Relaxed structures: I-42d SiO2(110) on R-3m NaLuS2(10-14)

5 cells of SiO2(110) on 4 of NaLuS2(10-14), with [1-1-3] along [4-40-1]; the film is strained by +0.8% and −3.6% in the plane and +1.0% along its normal. The learned potential PET-MAD placed the film on the substrate, for up to three pairs of terminations. DFT then relaxed up to 6 Å on each side of the interface, with the rest of the substrate held and the rest of the film rigid, and the same atoms of each slab alone.

The interface (28 Lu, 28 Na, 110 O, 56 S and 55 Si atoms), relaxed in r2SCAN+rVV10:
277
Lattice="7.7297 7.9165 0 -7.7297 7.9165 0 0 0 51.2" pbc="T T F"
S -5.793 6.633 6.742
S -1.929 6.633 6.742
S 1.936 6.633 6.742
S 5.801 6.633 6.742
Na -3.861 4.527 6.859
Na 0.004 4.527 6.859
Na 3.869 4.527 6.859
Na 0.004 12.443 6.859
S -1.93 2.329 6.97
S 1.935 2.329 6.97
S -1.93 10.246 6.97
S 1.935 10.246 6.97
Lu 0.002 0.44 7.07
Lu -3.863 8.357 7.07
Lu 0.002 8.357 7.07
Lu 3.867 8.357 7.07
S 0.001 0.579 9.639
Lu -1.932 2.466 9.642
Lu 1.933 2.466 9.642
Na -5.797 6.379 9.623
Na -1.933 6.379 9.623
Na 1.932 6.379 9.623
Na 5.797 6.378 9.623
S -3.864 8.496 9.639
S 0.001 8.496 9.639
S 3.866 8.496 9.639
Lu -1.932 10.383 9.642
Lu 1.933 10.383 9.642
S -3.864 4.301 9.739
S 0.001 4.301 9.739
S 3.865 4.301 9.739
S 0 12.217 9.739
S -1.932 2.478 12.337
S 1.932 2.478 12.337
S -1.932 10.394 12.337
S 1.932 10.394 12.337
Na 0 0.369 12.426
Lu -3.865 4.328 12.426
Lu 0 4.328 12.426
Lu 3.865 4.328 12.426
Na -3.865 8.286 12.426
Na 0 8.286 12.426
Na 3.865 8.286 12.426
Lu 0 12.244 12.426
S -5.797 6.177 12.514
S -1.932 6.177 12.514
S 1.932 6.177 12.514
S 5.797 6.177 12.514
S -3.865 4.365 15.102
S 0 4.365 15.102
S 3.865 4.365 15.102
S 0 12.281 15.102
Na -1.932 2.256 15.19
Na 1.932 2.256 15.19
Lu -5.797 6.214 15.19
Lu -1.932 6.214 15.19
Lu 1.932 6.214 15.19
Lu 5.797 6.214 15.19
Na -1.932 10.173 15.19
Na 1.932 10.173 15.19
S 0 0.148 15.279
S -3.865 8.064 15.279
S 0 8.064 15.279
S 3.865 8.064 15.279
S -5.797 6.252 17.866
S -1.932 6.252 17.866
S 1.932 6.252 17.866
S 5.797 6.252 17.866
Lu 0 0.185 17.955
S -1.932 2.034 18.043
S 1.932 2.034 18.043
Na -3.865 4.143 17.955
Na 0 4.143 17.955
Na 3.865 4.143 17.955
Lu -3.865 8.101 17.955
Lu 0 8.101 17.955
Lu 3.865 8.101 17.955
S -1.932 9.951 18.043
S 1.932 9.951 18.043
Na 0 12.06 17.955
S 0.023 0.249 20.626
Lu 1.913 2.056 20.603
S -0.035 8.083 20.608
S 3.889 8.134 20.588
Na -5.823 5.988 20.675
Na -1.873 5.977 20.689
S -3.904 8.146 20.664
Lu 1.901 9.91 20.685
S -0.033 11.783 20.719
S 3.873 11.852 20.725
Lu -1.945 2.075 20.79
Na 5.772 6.034 20.783
Lu -1.902 9.936 20.765
Na 1.922 6.102 20.917
S -3.933 11.791 20.947
S 0.117 3.851 21.319
S 1.915 9.896 23.251
Lu 3.601 11.77 23.3
S -2.089 2.229 23.354
S -1.95 9.987 23.429
Lu 0.029 11.946 23.435
S 1.946 13.736 23.397
Na 0.042 15.656 23.371
Lu -3.706 11.906 23.506
S -1.939 13.648 23.607
Na -3.788 7.748 23.669
S 1.967 5.809 23.949
Lu -0.103 3.752 24.231
S -5.475 9.967 24.408
S -2.323 5.412 24.541
Na 4.896 8.006 24.758
Na 0.105 8.94 24.989
O 7.113 8.537 25.232
O 0.411 11.462 25.386
O 0.32 4.695 26.041
Si 1.533 5.731 26.037
O 3.09 11.777 25.999
Si -3.126 4.485 26.281
Si -5.063 9.307 26.426
Si 1.53 11.357 26.489
O -3.963 8.076 26.57
Si -0.17 0.294 26.686
O -2.112 3.296 26.737
O 1.295 7.234 26.709
O 2.814 5.154 26.877
O 1.575 9.77 26.914
O -0.016 14.539 27.017
O -6.464 8.913 27.091
O -4.377 10.526 27.239
O -3.177 5.629 27.404
O 6.444 8.816 27.732
Si 1.265 8.46 27.804
O 1.043 12.233 27.771
Si -3.649 7.099 27.863
Si -1.934 2.331 28.045
Si 2.819 3.954 27.965
Si -0.043 13.4 28.138
O -0.216 8.457 28.441
O -1.584 12.976 28.408
O 4.27 10.06 28.538
O 1.348 3.729 28.565
O -5.051 6.949 28.619
O -2.56 7.634 28.928
O 2.266 8.478 29.068
O -1.054 3.002 29.222
O 3.77 4.334 29.188
Si -1.111 7.818 29.635
O 0.468 13.918 29.591
Si 3.524 9.271 29.721
Si -2.472 12.564 29.698
Si 0.472 3.096 29.75
Si -5.704 6.255 29.907
O 1.148 1.7 30.224
O -0.423 6.457 30.206
O 4.447 8.107 30.311
O -1.786 11.234 30.279
O 2.846 12.837 30.282
O 5.086 5.704 30.911
O -1.227 8.803 30.912
O 3.249 10.324 30.913
O 0.444 4.089 31.025
O -5.663 7.27 31.144
Si -0.317 5.431 31.48
Si 4.321 7.015 31.48
Si -6.501 8.598 31.48
Si -1.863 10.181 31.48
Si 2.775 11.765 31.48
O -0.292 0.441 31.95
O -1.838 5.191 31.95
O 2.8 6.774 31.95
O -3.384 9.941 31.95
O 1.254 11.524 31.95
O -4.158 4.401 32.767
O 0.48 5.984 32.767
O 5.117 7.567 32.767
O -5.704 9.151 32.767
O -1.066 10.734 32.767
Si -2.636 4.64 33.237
Si 2.002 6.223 33.237
Si 6.639 7.807 33.237
Si -4.182 9.39 33.237
Si 0.456 10.973 33.237
O -1.898 3.296 33.732
O 2.74 4.879 33.732
O -3.444 8.045 33.732
O 1.194 9.629 33.732
O -0.352 14.379 33.732
O -2.667 5.672 34.475
O 1.97 7.255 34.475
O 6.608 8.838 34.475
O -4.213 10.422 34.475
O 0.425 12.005 34.475
Si -1.863 2.265 34.97
Si 2.775 3.848 34.97
Si -3.409 7.015 34.97
Si 1.229 8.598 34.97
Si -0.317 13.348 34.97
O 1.254 3.607 35.441
O -4.93 6.774 35.441
O -0.292 8.357 35.441
O 4.346 9.941 35.441
O -1.838 13.107 35.441
O -1.066 2.817 36.258
O 3.571 4.401 36.258
O -2.612 7.567 36.258
O 2.026 9.151 36.258
O 0.48 13.901 36.258
Si 0.456 3.057 36.728
Si -5.728 6.223 36.728
Si -1.09 7.807 36.728
Si 3.547 9.39 36.728
Si -2.636 12.557 36.728
O 1.194 1.712 37.223
O -0.352 6.462 37.223
O 4.286 8.045 37.223
O -1.898 11.212 37.223
O 2.74 12.795 37.223
O 0.425 4.088 37.965
O 5.062 5.672 37.965
O -5.759 7.255 37.965
O -1.121 8.838 37.965
O 3.517 10.422 37.965
Si -0.317 5.431 38.461
Si 4.321 7.015 38.461
Si -6.501 8.598 38.461
Si -1.863 10.181 38.461
Si 2.775 11.765 38.461
O -0.292 0.441 38.931
O -1.838 5.191 38.931
O 2.8 6.774 38.931
O -3.384 9.941 38.931
O 1.254 11.524 38.931
O -4.167 4.411 39.754
O 0.471 5.995 39.754
O 5.109 7.578 39.754
O -5.713 9.161 39.754
O -1.075 10.744 39.754
Si -2.642 4.654 40.218
Si 1.995 6.237 40.218
Si 6.633 7.82 40.218
Si -4.188 9.404 40.218
Si 0.449 10.987 40.218
O -1.928 3.313 40.752
O 2.71 4.897 40.752
O -3.474 8.063 40.752
O 1.164 9.647 40.752
O -0.382 14.397 40.752
O -2.646 5.705 41.44
O 1.992 7.288 41.44
O 6.63 8.872 41.44
O -4.191 10.455 41.44
O 0.446 12.038 41.44
Si -1.879 2.267 41.971
Si 2.759 3.85 41.971
Si -3.425 7.017 41.971
Si 1.213 8.6 41.971
Si -0.333 13.35 41.971
O 1.238 3.54 42.418
O -4.946 6.707 42.418
O -0.308 8.29 42.418
O 4.329 9.873 42.418
O -1.854 13.04 42.418
O -1.042 2.783 43.256
O 3.596 4.366 43.256
O -2.588 7.533 43.256
O 2.05 9.116 43.256
O 0.504 13.866 43.256
Si 0.532 2.597 43.52
Si -1.014 7.347 43.52
Si 3.624 8.93 43.52
Si -2.56 12.097 43.52
Si 2.078 13.68 43.52
O 1.251 1.652 44.452
O -0.295 6.402 44.452
O 4.343 7.985 44.452
O -1.841 11.152 44.452
O 2.797 12.735 44.452

The strained slab of I-42d SiO2(110) alone (110 O and 55 Si atoms), relaxed in r2SCAN+rVV10:
165
Lattice="7.7297 7.9165 0 -7.7297 7.9165 0 0 0 33.6" pbc="T T F"
O 0.61 11.556 7.117
O 6.804 8.476 7.241
Si 1.235 11.127 8.425
Si 7.432 7.903 8.493
O 2.912 11.442 8.634
O -0.102 5.493 8.667
O -6.405 8.366 8.809
O -2.018 3.065 8.937
O 1.293 9.517 8.855
O -0.185 14.236 8.884
O 2.594 4.635 8.967
Si 1.356 5.701 9.016
O -3.651 7.643 8.95
Si -3.471 3.616 9.375
Si -4.998 8.441 9.434
O 1.897 7.066 9.681
O 0.622 11.852 9.834
O 6.701 8.549 9.93
O -4.588 9.937 9.877
O -3.259 5.078 10.049
Si 1.237 8.521 10.062
Si -0.214 13.199 10.077
Si -1.684 2.038 10.154
Si 2.736 3.571 10.191
Si -3.395 6.651 10.218
O -0.27 8.37 10.631
O 4.359 10.115 10.634
O -1.757 13.002 10.56
O 1.228 3.653 10.771
O -4.957 7.08 10.798
O 3.696 4.125 11.35
O -2.465 7.227 11.367
O 2.082 9.041 11.371
O 0.462 13.89 11.439
O -1.072 2.734 11.487
Si -2.571 12.519 11.841
Si -1.029 7.76 11.889
Si 3.528 9.392 11.912
Si 0.419 3.031 11.999
Si -5.819 6.242 11.997
O 1.233 1.691 12.405
O -0.219 6.47 12.434
O 4.348 8.121 12.442
O 2.76 12.85 12.422
O -1.795 11.253 12.468
O 4.983 5.691 13.039
O -1.233 8.796 13.113
O 3.485 10.444 13.124
O 0.361 4.032 13.251
O -5.802 7.219 13.262
Si -0.316 5.443 13.657
Si 4.322 7.026 13.657
Si -6.5 8.609 13.657
Si -1.862 10.193 13.657
Si 2.776 11.776 13.657
O -0.291 0.452 14.127
O -1.837 5.202 14.127
O 2.8 6.785 14.127
O -3.383 9.952 14.127
O 1.254 11.535 14.127
O -4.157 4.412 14.944
O 0.48 5.995 14.944
O 5.118 7.578 14.944
O -5.703 9.162 14.944
O -1.066 10.745 14.944
Si -2.635 4.651 15.414
Si 2.002 6.235 15.414
Si 6.64 7.818 15.414
Si -4.181 9.401 15.414
Si 0.456 10.985 15.414
O -1.897 3.307 15.909
O 2.741 4.89 15.909
O -3.443 8.057 15.909
O 1.195 9.64 15.909
O -0.351 14.39 15.909
O -2.667 5.683 16.652
O 1.971 7.266 16.652
O 6.609 8.849 16.652
O -4.212 10.433 16.652
O 0.425 12.016 16.652
Si -1.862 2.276 17.147
Si 2.776 3.859 17.147
Si -3.408 7.026 17.147
Si 1.23 8.609 17.147
Si -0.316 13.359 17.147
O 1.255 3.619 17.618
O -4.929 6.785 17.618
O -0.291 8.369 17.618
O 4.346 9.952 17.618
O -1.837 13.118 17.618
O -1.066 2.829 18.435
O 3.572 4.412 18.435
O -2.611 7.579 18.435
O 2.026 9.162 18.435
O 0.48 13.912 18.435
Si 0.456 3.068 18.905
Si -5.727 6.235 18.905
Si -1.09 7.818 18.905
Si 3.548 9.401 18.905
Si -2.635 12.568 18.905
O 1.195 1.723 19.4
O -0.351 6.473 19.4
O 4.287 8.057 19.4
O -1.897 11.223 19.4
O 2.741 12.806 19.4
O 0.425 4.1 20.142
O 5.063 5.683 20.142
O -5.758 7.266 20.142
O -1.121 8.85 20.142
O 3.517 10.433 20.142
Si -0.316 5.443 20.638
Si 4.322 7.026 20.638
Si -6.5 8.609 20.638
Si -1.862 10.193 20.638
Si 2.776 11.776 20.638
O -0.291 0.452 21.108
O -1.837 5.202 21.108
O 2.8 6.785 21.108
O -3.383 9.952 21.108
O 1.254 11.535 21.108
O -4.166 4.422 21.931
O 0.472 6.006 21.931
O 5.11 7.589 21.931
O -5.712 9.172 21.931
O -1.074 10.756 21.931
Si -2.642 4.665 22.395
Si 1.996 6.248 22.395
Si 6.634 7.832 22.395
Si -4.188 9.415 22.395
Si 0.45 10.998 22.395
O -1.927 3.325 22.929
O 2.711 4.908 22.929
O -3.473 8.075 22.929
O 1.165 9.658 22.929
O -0.381 14.408 22.929
O -2.645 5.716 23.617
O 1.993 7.3 23.617
O 6.631 8.883 23.617
O -4.191 10.466 23.617
O 0.447 12.05 23.617
Si -1.878 2.278 24.148
Si 2.76 3.861 24.148
Si -3.424 7.028 24.148
Si 1.214 8.611 24.148
Si -0.332 13.361 24.148
O 1.238 3.552 24.595
O -4.946 6.718 24.595
O -0.308 8.301 24.595
O 4.33 9.885 24.595
O -1.854 13.051 24.595
O -1.041 2.794 25.433
O 3.597 4.378 25.433
O -2.587 7.544 25.433
O 2.051 9.127 25.433
O 0.505 13.877 25.433
Si 0.533 2.608 25.697
Si -1.013 7.358 25.697
Si 3.625 8.941 25.697
Si -2.559 12.108 25.697
Si 2.079 13.691 25.697
O 1.251 1.663 26.629
O -0.294 6.413 26.629
O 4.343 7.996 26.629
O -1.84 11.163 26.629
O 2.797 12.746 26.629
